Relaxed structures: Im-3 IrP3(100) on Fd-3m MgAl2O4(100)

1 cell of IrP3(100) on 2 of MgAl2O4(100), with [010] along [001]; the film is strained by +0.5% and +0.5% in the plane and −0.3% along its normal. The learned potential PET-MAD placed the film on the substrate, for up to three pairs of terminations. DFT then relaxed up to 6 Å on each side of the interface, with the rest of the substrate held and the rest of the film rigid, and the same atoms of each slab alone.

The interface (36 Al, 24 Ir, 18 Mg, 72 O and 72 P atoms), relaxed in r2SCAN+rVV10:
222
Lattice="5.7005 5.7005 0 -5.7005 5.7005 0 0 0 56" pbc="T T F"
O 1.285 3.203 6.726
O 1.285 8.903 6.726
O -1.613 4.568 7.275
O 4.088 4.568 7.275
Al -0.041 3.941 7.36
Al -0.041 9.642 7.36
Mg -2.949 3.095 7.897
Mg 2.751 3.095 7.897
O -0.086 1.124 8.97
Al -1.517 5.614 9.009
Al 4.183 5.614 9.009
O -0.086 6.825 8.97
O 0.094 4.374 9.101
O -2.915 6.973 9.076
O 2.785 6.973 9.076
O 0.094 10.075 9.101
O -2.986 4.439 9.346
O 2.715 4.439 9.346
Al -4.354 5.754 9.334
Al 1.347 5.754 9.334
Mg 0.008 2.702 10.14
Mg 0.008 8.403 10.14
O -1.615 5.713 11.019
O 4.086 5.713 11.019
O -4.141 5.779 11.138
O 1.56 5.779 11.138
Al -2.866 4.282 11.183
Al 2.835 4.283 11.183
Al -2.831 7.149 11.163
Al 2.87 7.149 11.163
O -1.575 2.849 11.263
O 1.573 2.844 11.286
O -1.575 8.55 11.263
O 1.573 8.545 11.286
Mg -0.061 5.698 12.186
Mg 5.639 5.698 12.186
O -2.85 4.122 13.077
O 2.85 4.122 13.077
O -2.85 7.279 13.077
O 2.85 7.279 13.077
Al -1.425 2.85 13.185
Al 1.425 2.85 13.185
Al -1.425 8.551 13.185
Al 1.425 8.551 13.185
O 0 1.578 13.294
O 0 4.122 13.294
O 0 7.279 13.294
O 0 9.823 13.294
Mg -2.85 5.7 14.193
Mg 2.85 5.7 14.193
O -1.272 2.85 15.092
O 1.272 2.85 15.092
O -1.272 8.551 15.092
O 1.272 8.551 15.092
Al 0 1.425 15.201
Al 0 4.275 15.201
Al 0 7.126 15.201
Al 0 9.976 15.201
O -4.429 5.7 15.309
O -1.272 5.701 15.309
O 1.272 5.7 15.309
O 4.429 5.7 15.309
Mg -2.85 2.85 16.208
Mg 2.85 2.85 16.208
O 0 1.272 17.108
O 0 4.429 17.108
O 0 6.972 17.108
O 0 10.129 17.108
Al -4.275 5.7 17.216
Al -1.425 5.7 17.216
Al 1.425 5.7 17.216
Al 4.275 5.7 17.216
O -2.85 4.429 17.324
O 2.85 4.429 17.324
O -2.85 6.972 17.324
O 2.85 6.972 17.324
Mg 0 2.85 18.224
Mg 0 8.551 18.224
O -4.122 5.7 19.123
O -1.578 5.7 19.123
O 1.578 5.701 19.123
O 4.122 5.7 19.123
Al -2.85 4.275 19.231
Al 2.85 4.275 19.231
Al -2.85 7.126 19.231
Al 2.85 7.126 19.231
O -1.578 2.85 19.34
O 1.578 2.85 19.34
O -1.578 8.551 19.34
O 1.578 8.551 19.34
Mg -0.007 11.321 20.201
Mg -0.012 5.678 20.279
O -2.807 7.234 21.132
O -0.037 1.537 21.207
Al -1.434 2.839 21.219
Al 1.442 2.785 21.2
O -2.825 4.149 21.168
O 2.833 4.115 21.171
O 2.832 7.294 21.161
Al -1.434 8.564 21.263
Al 1.433 8.611 21.282
O 0.049 4.056 21.383
O 0.031 7.312 21.352
O -0.018 9.807 21.375
Mg 2.833 5.71 22.316
Mg -2.743 5.702 22.419
Al -0.013 1.274 23.011
O 1.288 2.567 23.002
O -1.26 2.705 23.206
O -0.968 5.597 23.238
O 4.501 5.674 23.244
Al -0.012 7.134 23.176
O 1.256 8.709 23.215
Al -0.014 4.061 23.317
O -1.313 8.524 23.277
Al -0.069 9.975 23.378
O -4.424 5.71 23.553
O 1.518 6.339 23.702
Mg 2.809 7.991 24.261
Mg 2.602 2.869 24.403
O 1.014 4.105 24.788
O -2.6 6.795 25.135
Al -4.059 5.641 25.36
Al 1.339 5.667 25.448
O 0.137 10.148 25.352
O 3.057 6.438 25.57
P -1.226 6.447 26.031
P -2.218 4.33 26.374
P -0.346 10.067 26.942
P 0.801 1.642 27.142
P 3.582 6.144 27.08
P 2.308 3.128 27.466
Ir -1.248 8.063 27.889
Ir -1.317 2.435 27.977
Ir -4.055 5.172 27.968
Ir 1.669 5.222 28.033
P -0.416 4.464 28.786
P -2.056 6.076 28.837
P 0.819 7.278 28.752
P 2.376 8.864 28.858
P -1.165 1.212 29.926
P -5.294 5.312 29.927
P -1.23 9.341 29.915
P 2.894 5.234 29.978
P -0.397 4.447 31.046
P -2.049 6.101 31.07
P 0.82 7.313 31.123
P 2.402 8.896 31.156
Ir -1.219 2.424 31.942
Ir -4.072 5.272 31.943
Ir 1.628 5.27 31.944
Ir -1.222 8.123 31.944
P 0.837 1.628 32.775
P 2.421 3.213 32.774
P 3.646 6.1 32.826
P -0.389 10.144 32.825
P -1.248 3.65 33.943
P -2.839 5.223 33.943
P 0.399 5.322 33.944
P -1.191 6.892 33.942
P 0.838 1.629 35.114
P 2.421 3.215 35.114
P 3.647 6.099 35.058
P -0.385 10.143 35.057
Ir -1.222 2.422 35.943
Ir -4.072 5.27 35.943
Ir 1.629 5.272 35.942
Ir -1.219 8.124 35.941
P -0.389 4.444 36.824
P -2.055 6.1 36.825
P 0.837 7.328 36.774
P 2.421 8.914 36.773
P -1.191 1.192 37.941
P 2.861 5.223 37.942
P -5.301 5.322 37.943
P -1.248 9.351 37.942
P -0.385 4.442 39.056
P -2.054 6.098 39.057
P 0.838 7.329 39.113
P 2.421 8.916 39.113
Ir -1.219 2.424 39.94
Ir -4.072 5.272 39.941
Ir 1.628 5.27 39.942
Ir -1.222 8.123 39.942
P 0.837 1.628 40.773
P 2.421 3.213 40.772
P 3.646 6.1 40.824
P -0.389 10.144 40.822
P -1.248 3.65 41.941
P -2.839 5.223 41.941
P 0.399 5.322 41.941
P -1.191 6.892 41.94
P 0.838 1.629 43.112
P 2.421 3.215 43.112
P 3.647 6.099 43.056
P -0.385 10.143 43.055
Ir -1.222 2.422 43.941
Ir -4.072 5.27 43.94
Ir 1.629 5.272 43.939
Ir -1.219 8.124 43.939
P 0.842 7.335 44.729
P 2.426 8.916 44.737
P -0.388 4.439 44.799
P -2.05 6.102 44.798
P -1.179 1.199 45.951
P 2.843 5.221 45.957
P -5.288 5.314 45.956
P -1.262 9.337 45.956
P -0.42 4.462 47.031
P -2.024 6.07 47.025
P 0.85 7.335 47.064
P 2.402 8.891 47.069
Ir -1.252 2.457 47.88
Ir -4.027 5.236 47.889
Ir 1.582 5.295 47.891
Ir -1.193 8.072 47.889
P 0.906 1.691 48.392
P 2.352 3.14 48.391
P 3.718 6.026 48.646
P -0.459 10.2 48.66
P -2.034 4.445 49.322
P -0.428 6.061 49.324

The strained slab of Im-3 IrP3(100) alone (24 Ir and 72 P atoms), relaxed in r2SCAN+rVV10:
96
Lattice="5.7005 5.7005 0 -5.7005 5.7005 0 0 0 35.84" pbc="T T F"
P -1.983 4.484 6.518
P -0.462 6.005 6.517
P 3.718 6.005 7.139
P -0.462 10.185 7.139
P 0.913 1.679 7.404
P 2.343 3.109 7.404
Ir -1.26 2.442 7.939
Ir -4.024 5.207 7.939
Ir 1.58 5.282 7.939
Ir -1.184 8.047 7.939
P -0.418 4.441 8.831
P -2.026 6.049 8.831
P 0.851 7.317 8.789
P 2.406 8.872 8.789
P 2.845 5.208 9.893
P 4.514 6.878 9.894
P -1.257 9.313 9.893
P 0.411 10.981 9.894
P -0.393 4.416 11.066
P -2.05 6.074 11.067
P 0.837 7.304 11.117
P 2.421 8.887 11.117
Ir -1.22 2.397 11.923
Ir -4.072 5.245 11.923
Ir 1.628 5.243 11.924
Ir -1.222 8.096 11.924
P 0.837 1.601 12.755
P 2.421 3.186 12.754
P 3.646 6.074 12.806
P -0.389 10.117 12.805
P -1.248 3.623 13.923
P -2.839 5.197 13.924
P 0.399 5.295 13.924
P -1.191 6.865 13.922
P 3.647 6.072 15.038
P -0.385 10.116 15.037
P 0.838 1.602 15.094
P 2.421 3.189 15.095
Ir -1.222 2.395 15.923
Ir -4.073 5.243 15.923
Ir 1.628 5.245 15.922
Ir -1.22 8.097 15.922
P -0.389 4.417 16.804
P -2.055 6.074 16.805
P 0.837 7.301 16.754
P 2.421 8.887 16.753
P 2.861 5.197 17.922
P 4.51 6.865 17.921
P -1.248 9.324 17.922
P 0.399 10.995 17.923
P -0.385 4.415 19.036
P -2.054 6.072 19.037
P 0.838 7.302 19.093
P 2.421 8.889 19.094
Ir -1.22 2.397 19.921
Ir -4.072 5.245 19.921
Ir 1.628 5.243 19.922
Ir -1.222 8.096 19.922
P 0.837 1.601 20.753
P 2.421 3.186 20.752
P 3.646 6.074 20.804
P -0.389 10.117 20.803
P -1.248 3.623 21.921
P -2.839 5.197 21.922
P 0.399 5.295 21.922
P -1.191 6.865 21.92
P 3.647 6.072 23.036
P -0.385 10.116 23.035
P 0.838 1.602 23.092
P 2.421 3.189 23.093
Ir -1.222 2.395 23.921
Ir -4.073 5.243 23.921
Ir 1.628 5.245 23.92
Ir -1.22 8.097 23.92
P 0.842 7.308 24.709
P 2.426 8.889 24.718
P -0.388 4.413 24.78
P -2.05 6.075 24.778
P 2.843 5.194 25.937
P 4.521 6.872 25.932
P -1.263 9.31 25.936
P 0.412 10.987 25.936
P -0.42 4.435 27.012
P -2.024 6.043 27.006
P 0.849 7.309 27.044
P 2.402 8.864 27.049
Ir -1.252 2.43 27.86
Ir -4.028 5.209 27.869
Ir 1.582 5.268 27.872
Ir -1.193 8.045 27.869
P 0.906 1.665 28.372
P 2.352 3.113 28.371
P 3.718 6 28.626
P -0.459 10.173 28.641
P -2.034 4.418 29.302
P -0.429 6.034 29.305
